Relaxed structures: R-3m LaSb5O12(10-14) on Cc Cu2GeS3(010)

1 cell of LaSb5O12(10-14) on 2 of Cu2GeS3(010), with [1-210] along [101]; the film is strained by +4.1% and +2.1% in the plane and −2.1% along its normal. The learned potential PET-MAD placed the film on the substrate, for up to three pairs of terminations. DFT then relaxed up to 6 Å on each side of the interface, with the rest of the substrate held and the rest of the film rigid, and the same atoms of each slab alone.

The interface (32 Cu, 16 Ge, 6 La, 72 O, 48 S and 30 Sb atoms), relaxed in r2SCAN+rVV10:
204
Lattice="-4.3048 6.0674 0 -8.4963 -6.0674 0 0 0 57.6" pbc="T T F"
S -10.55 -0.777 7.189
S -4.15 -0.777 7.189
S -8.415 -3.732 7.282
S -6.32 2.336 7.282
Ge -10.279 -2.809 7.87
Ge -8.184 3.259 7.87
Cu -12.375 0.239 7.977
Cu -5.974 0.239 7.977
Cu -9.631 -0.06 9.181
Cu -3.231 -0.06 9.181
S -9.548 2.242 9.238
S -3.148 2.242 9.238
Cu -7.413 -3.082 9.26
S -7.436 -0.78 9.331
Cu -5.318 2.985 9.26
S -5.34 5.287 9.331
Cu -10.644 -3.025 11.14
Cu -4.243 -3.025 11.14
S -10.6 -0.742 11.139
S -4.199 -0.742 11.139
Ge -6.319 -0.128 11.109
Ge -4.224 5.94 11.109
S -8.486 -3.848 11.156
S -6.39 2.219 11.156
S -7.449 -0.81 13.007
Cu -9.601 -0.001 13.036
Cu -3.2 -0.001 13.036
S -9.55 2.277 13.028
S -3.15 2.277 13.028
S -5.353 5.258 13.007
Ge -7.357 -3.15 13.062
Ge -5.261 2.917 13.062
S -8.473 -3.805 14.848
S -6.377 2.263 14.848
Cu -10.616 -3.036 14.901
S -10.626 -0.771 14.909
S -4.225 -0.771 14.909
Cu -12.768 -0.002 14.856
Cu -6.367 -0.002 14.856
Cu -8.52 3.032 14.901
Cu -7.448 -3.034 16.721
S -7.398 -0.757 16.729
Ge -9.51 -0.117 16.695
Ge -3.109 -0.117 16.695
Cu -5.352 3.033 16.721
S -5.302 5.311 16.729
S -9.601 2.224 16.75
S -3.2 2.224 16.75
S -8.446 -3.791 18.613
Ge -10.557 -3.15 18.647
S -10.649 -0.81 18.592
S -4.248 -0.81 18.592
Cu -6.4 -0.001 18.621
Cu 0 -0.001 18.621
S -6.35 2.277 18.613
Ge -8.462 2.917 18.647
Cu -9.568 -0.002 20.441
Cu -3.167 -0.002 20.441
S -9.578 2.263 20.433
S -3.177 2.263 20.433
Cu -7.415 -3.036 20.486
S -7.425 -0.771 20.494
Cu -5.32 3.032 20.486
S -5.329 5.297 20.494
S -8.496 -3.843 22.335
Cu -4.248 -3.034 22.306
S -10.598 -0.757 22.314
S -4.197 -0.757 22.314
Ge -12.71 -0.117 22.28
Ge -6.309 -0.117 22.28
S -6.401 2.224 22.335
Cu -2.152 3.033 22.306
Cu -9.523 0.105 24.109
S -5.408 5.243 24.125
S -5.221 -3.713 24.223
Ge -7.353 -3.107 24.222
S -7.42 -0.755 24.193
Cu -3.228 0.058 24.197
S -3.143 2.315 24.296
Ge -5.287 2.906 24.281
S -8.56 -3.827 25.939
S -10.582 -0.745 25.893
Cu -12.696 0.009 25.852
Cu -4.215 -2.844 26.123
S -4.195 -0.589 26.14
Cu -6.361 0.033 26.149
S -6.417 2.324 26.104
Cu -10.665 -2.959 26.263
Cu -7.164 -2.983 27.437
S -1.039 -0.578 27.67
Ge -9.525 0.008 27.706
Cu -5.171 3.274 27.799
S -7.477 -0.857 27.919
S -9.5 2.263 27.948
Ge -3.197 -0.07 28.154
S -3.174 2.394 28.172
O -10.655 -0.572 28.914
Sb -7.663 -5.398 29.672
O -2.8 2.783 29.696
O -5.53 2.851 29.849
Sb -7.032 1.574 29.974
O -4.473 5.33 30.495
Sb -4.192 3.539 31.143
O -8.541 -1.418 31.184
O -6.127 0.287 31.176
O -10.713 0.959 31.208
O -7.995 2.668 31.262
La -6.441 -2.286 31.352
O -4.08 -0.975 32.237
O -11.268 -1.866 32.34
O -4.01 1.922 32.291
Sb -9.775 -0.486 32.356
O -5.593 4.092 32.483
Sb -5.224 0.486 32.933
Sb -7.443 3.499 32.963
Sb -9.204 -4.58 33.26
O -7.618 -3.376 33.273
O -4.943 -3.239 33.498
O -6.492 -0.976 33.49
O -6.457 1.881 33.653
O -8.459 -5.887 34.539
O -10.198 -3.518 34.582
Sb -6.399 -2.605 34.646
La -4.298 3.448 34.583
O -2.651 -1.754 34.704
O -4.285 0.692 34.657
O -10.672 -1.083 35.589
O -6.297 -4.227 35.78
O -7.901 -1.982 35.776
O -5.235 -1.76 35.985
Sb -3.605 -0.604 36.003
Sb -9.71 -2.68 36.304
Sb -11.861 0.354 36.304
Sb -7.319 1.311 36.604
O -5.69 2.47 36.623
O -3.025 2.692 36.831
O -4.626 4.937 36.83
O -8.743 -4.275 37.023
O -6.6 0.016 37.927
O -8.319 2.412 37.929
La -6.627 -2.765 37.988
O -9.234 -1.872 38.047
O -10.956 0.53 38.05
Sb -4.53 3.306 37.987
O -4.503 -1.249 38.955
O -4.432 1.675 39.145
O -6.036 3.92 39.142
Sb -10.237 -0.77 39.369
O -3.371 4.142 39.351
Sb -5.692 0.189 39.67
Sb -7.845 3.222 39.67
O -8.017 -3.763 39.989
Sb -1.15 1.146 39.97
O -5.353 -3.541 40.197
O -6.953 -1.296 40.196
O -6.879 1.628 40.389
O -0.431 -0.15 41.293
O -2.15 2.247 41.295
Sb -6.858 -2.926 41.353
O -3.065 -2.038 41.413
O -4.787 0.365 41.416
La -4.762 3.137 41.354
O -11.135 -1.414 42.321
O -6.76 -4.557 42.511
O -8.364 -2.312 42.508
O -5.698 -2.09 42.717
Sb -4.068 -0.935 42.734
Sb -10.173 -3.01 43.036
Sb -12.324 0.023 43.036
Sb -7.782 0.981 43.336
O -6.153 2.139 43.355
O -3.488 2.361 43.563
O -5.089 4.606 43.562
O -9.206 -4.605 43.755
O -7.002 -0.274 44.657
O -8.766 2.081 44.691
Sb -4.979 2.978 44.69
La -7.113 -3.1 44.769
O -9.677 -2.17 44.768
O -11.407 0.204 44.786
O -4.895 -1.535 45.728
O -4.855 1.407 45.891
O -6.465 3.622 45.865
Sb -10.662 -1.079 46.087
O -3.766 3.773 46.079
Sb -6.097 -0.073 46.411
Sb -8.297 2.902 46.426
O -8.397 -4.023 46.817
O -7.332 -1.554 46.895
O -5.784 -3.816 47.013
Sb -1.465 0.768 47.084
O -7.262 1.373 47.147
La -5.226 3.1 47.919
O -5.118 5.316 48.132
Sb -7.262 -3.071 48.186
O -3.414 -2.33 48.167
O -5.143 0.158 48.156
O -2.369 1.793 48.616
O -8.845 -2.245 49.022
O -7.565 -4.756 49.253
Sb -4.443 -1.175 49.41
O -6.02 -2.286 49.479
Sb -9.927 -3.389 50.138
O -8.339 -4.575 50.452

The strained slab of R-3m LaSb5O12(10-14) alone (6 La, 72 O and 30 Sb atoms), relaxed in r2SCAN+rVV10:
108
Lattice="-4.3048 6.0674 0 -8.4963 -6.0674 0 0 0 34.56" pbc="T T F"
O -10.745 -1.936 6.577
Sb -11.436 -0.076 6.786
O -5.412 2.732 7.416
Sb -6.963 1.612 7.486
O -2.59 3.169 7.604
O -4.445 5.365 7.799
O -10.464 0.629 8.374
O -6.214 0.27 8.734
O -7.989 2.712 8.731
Sb -4.223 3.623 8.69
O -8.559 -1.625 8.842
La -6.435 -2.284 8.977
O -4.13 -0.951 9.748
Sb -9.775 -0.535 9.904
O -4.029 1.994 9.878
O -5.648 4.204 9.968
O -11.464 -1.647 10.058
Sb -5.234 0.528 10.468
Sb -7.451 3.539 10.464
Sb -9.203 -4.593 10.797
O -7.542 -3.474 10.816
O -4.943 -3.214 11.003
O -6.502 -0.964 11.049
O -6.475 1.923 11.154
O -8.493 -5.878 12.112
O -10.166 -3.476 12.099
La -4.285 3.508 12.104
Sb -6.387 -2.6 12.198
O -2.664 -1.731 12.217
O -4.31 0.696 12.203
O -10.663 -1.073 13.131
O -6.288 -4.217 13.321
O -7.891 -1.972 13.317
O -5.226 -1.75 13.527
Sb -3.596 -0.595 13.544
Sb -9.701 -2.67 13.846
Sb -11.852 0.364 13.846
Sb -7.31 1.321 14.146
O -5.681 2.48 14.165
O -3.016 2.702 14.373
O -4.617 4.947 14.371
O -8.734 -4.265 14.565
La -6.618 -2.755 15.53
O -6.591 0.026 15.469
O -8.31 2.422 15.47
Sb -4.521 3.316 15.529
O -9.225 -1.862 15.588
O -10.947 0.54 15.591
O -4.494 -1.239 16.497
O -4.423 1.685 16.687
O -6.027 3.93 16.683
Sb -10.228 -0.76 16.91
O -3.362 4.152 16.893
Sb -5.683 0.199 17.212
Sb -7.836 3.232 17.212
O -8.008 -3.753 17.531
Sb -1.141 1.156 17.512
O -5.344 -3.531 17.738
O -6.944 -1.286 17.737
O -6.87 1.637 17.93
O -0.422 -0.14 18.835
O -2.141 2.256 18.836
Sb -6.849 -2.917 18.895
La -4.753 3.147 18.896
O -3.056 -2.028 18.954
O -4.778 0.375 18.957
O -11.126 -1.404 19.862
O -8.354 -2.303 20.049
O -6.751 -4.548 20.053
O -5.689 -2.08 20.259
Sb -4.059 -0.925 20.276
Sb -10.164 -3 20.578
Sb -12.315 0.033 20.578
Sb -7.773 0.99 20.878
O -6.144 2.149 20.896
O -3.479 2.371 21.104
O -5.08 4.616 21.103
O -9.197 -4.595 21.296
O -6.993 -0.264 22.199
O -8.757 2.091 22.233
Sb -4.97 2.988 22.232
La -7.104 -3.09 22.31
O -9.668 -2.16 22.309
O -11.398 0.214 22.328
O -4.886 -1.525 23.269
O -4.846 1.417 23.433
O -6.456 3.632 23.406
Sb -10.653 -1.069 23.629
O -3.757 3.783 23.621
Sb -6.088 -0.064 23.953
Sb -8.288 2.912 23.968
O -8.388 -4.013 24.359
O -7.323 -1.544 24.436
O -5.775 -3.807 24.554
Sb -1.456 0.778 24.626
O -7.253 1.383 24.689
La -5.217 3.11 25.46
Sb -7.253 -3.061 25.728
O -3.405 -2.32 25.708
O -5.133 0.168 25.698
O -5.109 5.326 25.674
O -2.36 1.803 26.158
O -8.835 -2.235 26.564
O -7.556 -4.747 26.794
O -6.011 -2.276 27.021
Sb -4.434 -1.165 26.952
Sb -9.918 -3.38 27.68
O -8.33 -4.565 27.994
